Relaxed point defects in ZrCaN2 (R-3m)

Each is one defect in a periodic cell, named by the atoms that it adds and removes. Nearby atoms may have rearranged, and its site needn't be the most stable one. Unless it was free, the lattice is the bulk crystal's, which may come from another functional.

One N vacancy (Ca18N35Zr18), relaxed in r2SCAN:
71
Lattice="-3.3104 -7.6451 5.5959 -4.9656 6.6895 -11.1918 -1.6552 4.7782 -22.3837" pbc="T T T"
Zr -6.622 9.447 -27.912
N -8.282 4.777 -26.773
N -6.625 7.662 -26.772
Ca -8.244 2.845 -25.216
Ca -6.627 5.726 -25.172
N -6.627 3.825 -23.585
N -4.957 6.693 -23.59
Zr -6.641 1.929 -22.392
Zr -4.932 4.775 -22.395
Zr -8.185 4.837 -22.314
N -6.619 -0.009 -21.18
N -8.29 2.873 -21.205
N -4.963 2.87 -21.176
N -6.64 5.723 -21.177
N -3.316 5.726 -21.178
Ca -8.263 0.949 -19.572
Ca -4.97 0.954 -19.59
Ca -6.616 3.814 -19.571
Ca -3.344 3.801 -19.618
Ca -4.96 6.688 -19.576
N -4.957 -0.95 -17.996
N -6.621 1.913 -17.994
N -3.303 1.916 -17.986
N -4.962 4.784 -17.99
Zr -6.624 0.006 -16.793
Zr -3.331 -0.026 -16.8
Zr -8.27 2.87 -16.787
Zr -4.95 2.872 -16.793
Zr -3.404 5.791 -16.72
N -4.968 0.947 -15.579
N -8.281 0.954 -15.584
N -6.629 3.823 -15.583
N -3.299 3.828 -15.607
N -4.953 6.672 -15.581
Ca -4.97 -0.919 -14.022
Ca -6.625 1.914 -13.995
Ca -3.321 1.908 -13.976
Ca -4.977 4.768 -13.974
N -6.624 -0.012 -12.392
N -3.31 -0.009 -12.394
N -4.965 2.866 -12.4
N -1.655 2.859 -12.4
Zr -4.967 0.945 -11.197
Zr -1.644 0.988 -11.197
Zr -6.623 3.812 -11.19
Zr -3.315 3.815 -11.196
Zr -4.963 6.678 -11.188
N -4.967 -0.977 -10.015
N -6.628 1.913 -9.991
N -3.311 1.911 -9.988
N -4.967 4.779 -9.987
Ca -4.968 -2.871 -8.411
Ca -6.62 0.01 -8.381
Ca -3.316 0.014 -8.383
Ca -4.966 2.873 -8.391
Ca -1.657 2.866 -8.399
N -6.621 -1.91 -6.804
N -3.305 -1.911 -6.803
N -4.968 0.949 -6.801
N -1.668 0.963 -6.802
N -3.32 3.832 -6.794
Zr -4.974 -0.962 -5.604
Zr -1.684 -0.97 -5.599
Zr -3.291 1.884 -5.601
N -4.972 -2.866 -4.39
N -3.309 0 -4.392
Ca -3.309 -1.913 -2.8
Ca -1.654 0.957 -2.797
N -3.309 -3.828 -1.206
N -1.659 -0.95 -1.209
Zr -3.322 -5.694 -0.008
